Relaxed point defects in CaAlSnN3 (Cc)

Each is one defect in a periodic cell, named by the atoms that it adds and removes. Nearby atoms may have rearranged, and its site needn't be the most stable one. Unless it was free, the lattice is the bulk crystal's, which may come from another functional.

Al in place of one Sn atom (Al33Ca32N96Sn31, charge -1), relaxed in r2SCAN:
192
Lattice="10.4838 0 -10.6886 10.5556 0 10.6822 10.5197 -12.0356 -0.0032" pbc="T T T"
N 17.715 -9.768 -8.686
N 12.447 -0.739 -8.673
N 13.598 -3.925 -8.493
N 21.056 -10.317 -8.219
N 15.795 -7.32 -8.216
Ca 15.75 -4.94 -8.016
Ca 10.488 -1.948 -8.037
Al 22.734 -11.094 -7.866
Sn 19.153 -10.991 -7.895
Al 17.477 -8.09 -7.873
Al 12.219 -5.078 -7.86
Sn 13.892 -1.956 -7.89
N 22.972 -11.296 -6.006
N 17.724 -8.3 -6.021
N 12.468 -5.277 -6.001
N 18.849 -5.099 -5.85
N 18.867 -11.115 -5.831
N 13.615 -8.102 -5.819
N 13.608 -2.081 -5.823
N 21.061 -7.719 -5.575
N 15.806 -10.738 -5.527
N 15.804 -4.729 -5.528
N 10.548 -1.726 -5.54
Ca 10.481 -4.117 -5.382
Ca 21.02 -10.087 -5.334
Ca 15.779 -7.117 -5.324
Ca 15.767 -1.084 -5.349
Sn 24.414 -10.074 -5.224
Al 17.493 -9.968 -5.186
Sn 19.155 -7.063 -5.236
Al 12.234 -6.957 -5.192
Sn 13.898 -4.051 -5.213
Al 17.489 -3.957 -5.183
Sn 8.644 -1.047 -5.221
Al 12.223 -0.94 -5.191
N 17.74 -9.758 -3.33
N 12.483 -6.755 -3.33
N 22.971 -6.755 -3.336
N 17.737 -3.758 -3.328
N 7.207 -3.744 -3.343
N 12.461 -0.726 -3.331
N 24.131 -9.954 -3.159
N 18.859 -6.933 -3.199
N 13.61 -3.92 -3.15
N 8.36 -0.922 -3.156
N 13.612 -9.941 -3.147
N 21.071 -10.283 -2.856
N 10.549 -4.315 -2.877
N 5.297 -1.286 -2.861
N 15.82 -1.295 -2.859
N 15.841 -7.324 -2.828
N 21.053 -4.331 -2.844
Ca 15.781 -10.928 -2.674
Ca 26.289 -10.945 -2.683
Ca 10.513 -7.932 -2.683
Ca 15.771 -4.935 -2.663
Ca 10.511 -1.935 -2.682
Sn 24.406 -7.982 -2.552
Ca 20.978 -7.882 -2.588
Sn 8.64 -4.973 -2.556
Al 12.236 -11.093 -2.519
Al 22.741 -11.08 -2.514
Sn 19.173 -10.986 -2.544
Al 17.546 -8.085 -2.463
Sn 13.925 -7.971 -2.528
Al 12.236 -5.074 -2.522
Al 22.748 -5.077 -2.515
Sn 19.14 -5.01 -2.478
Al 6.979 -2.065 -2.522
Al 17.503 -2.08 -2.521
Sn 13.905 -1.951 -2.546
N 12.48 -11.3 -0.659
N 22.961 -11.282 -0.654
N 12.466 -5.274 -0.664
N 23.012 -5.283 -0.665
N 7.22 -2.275 -0.665
N 17.754 -2.297 -0.667
N 17.893 -8.241 -0.626
N 18.888 -11.124 -0.484
N 29.397 -11.126 -0.498
N 13.643 -8.089 -0.467
N 24.101 -8.113 -0.491
N 8.354 -5.101 -0.493
N 3.119 -2.078 -0.476
N 13.618 -2.073 -0.482
N 18.835 -5.231 -0.44
N 15.844 -10.703 -0.197
N 26.332 -10.745 -0.199
N 10.566 -7.731 -0.199
N 5.3 -4.731 -0.194
N 15.809 -4.712 -0.192
N 10.565 -1.734 -0.195
N 21.09 -1.75 -0.186
N 20.967 -7.597 -0.115
Ca 10.517 -10.117 -0.008
Ca 20.997 -10.007 -0.012
Ca 15.899 -7.103 0
Ca 26.273 -7.115 -0.015
Ca 20.993 -4.204 0.005
Ca 10.51 -4.103 -0.005
Ca 5.274 -1.063 -0.005
Ca 15.795 -1.104 -0.004
Sn 13.924 -10.065 0.12
Sn 24.419 -10.077 0.122
Al 28.02 -9.978 0.142
Al 17.547 -9.913 0.141
Sn 8.65 -7.07 0.112
Al 19.165 -7.051 0.142
Sn 13.907 -4.051 0.121
Sn 24.433 -4.053 0.123
Al 6.979 -3.952 0.148
Al 17.525 -3.994 0.145
Sn 8.664 -1.05 0.122
Sn 19.184 -1.063 0.117
Al 12.253 -6.954 0.153
Al 22.706 -6.96 0.152
Al 1.726 -0.951 0.158
Al 12.232 -0.932 0.154
N 17.743 -9.777 2.015
N 18.849 -6.942 2.044
N 23.017 -6.751 2.009
N 12.478 -6.749 2.011
N 7.221 -3.746 2.004
N 17.749 -3.744 2.003
N 12.48 -0.734 2.012
N 24.155 -9.951 2.189
N 13.624 -9.947 2.184
N 8.364 -6.941 2.171
N 13.622 -3.926 2.188
N 8.379 -0.93 2.188
N 18.889 -0.922 2.181
N 21.091 -10.306 2.476
N 15.828 -7.315 2.493
N 10.565 -4.309 2.472
N 21.083 -4.324 2.499
N 5.317 -1.288 2.483
N 15.833 -1.292 2.484
Ca 20.988 -7.888 2.574
Ca 15.793 -10.933 2.661
Ca 26.309 -10.944 2.664
Ca 10.523 -7.937 2.658
Sn 19.165 -5.031 2.738
Ca 15.791 -4.932 2.652
Ca 10.532 -1.933 2.669
Al 22.768 -11.086 2.817
Sn 19.187 -10.99 2.786
Al 17.538 -8.071 2.783
Sn 13.92 -7.976 2.787
Sn 24.438 -7.979 2.795
Al 12.247 -5.074 2.827
Sn 8.658 -4.974 2.786
Al 6.997 -2.068 2.825
Al 17.517 -2.074 2.819
Sn 13.921 -1.957 2.792
N 23.013 -11.298 4.679
N 17.772 -8.295 4.656
N 12.487 -5.278 4.685
N 7.238 -2.277 4.684
N 17.756 -2.269 4.679
N 18.878 -5.111 4.826
N 18.904 -11.121 4.855
N 13.633 -8.106 4.858
N 13.639 -2.081 4.857
N 21.104 -7.714 5.142
N 15.832 -4.723 5.148
N 15.841 -10.738 5.153
N 10.585 -1.732 5.154
Ca 21.055 -10.089 5.307
Ca 15.805 -7.113 5.316
Ca 15.799 -1.085 5.337
Ca 10.514 -4.118 5.362
Sn 24.451 -10.071 5.471
Al 17.529 -9.968 5.482
Sn 19.193 -7.063 5.457
Al 12.253 -6.962 5.496
Sn 13.925 -4.051 5.462
Al 17.521 -3.956 5.477
Sn 8.681 -1.051 5.465
Al 12.259 -0.942 5.499
N 17.767 -9.764 7.344
N 12.498 -0.739 7.357
N 18.9 -6.941 7.523
N 13.638 -3.924 7.528
N 8.393 -0.926 7.529
N 21.111 -10.313 7.815
N 15.837 -7.318 7.82
Ca 15.799 -4.932 8.001
Ca 10.544 -1.955 8.025
Sn 19.207 -10.992 8.127
Sn 13.945 -1.957 8.14
Al 17.524 -8.087 8.158
N 17.767 -8.297 10.016
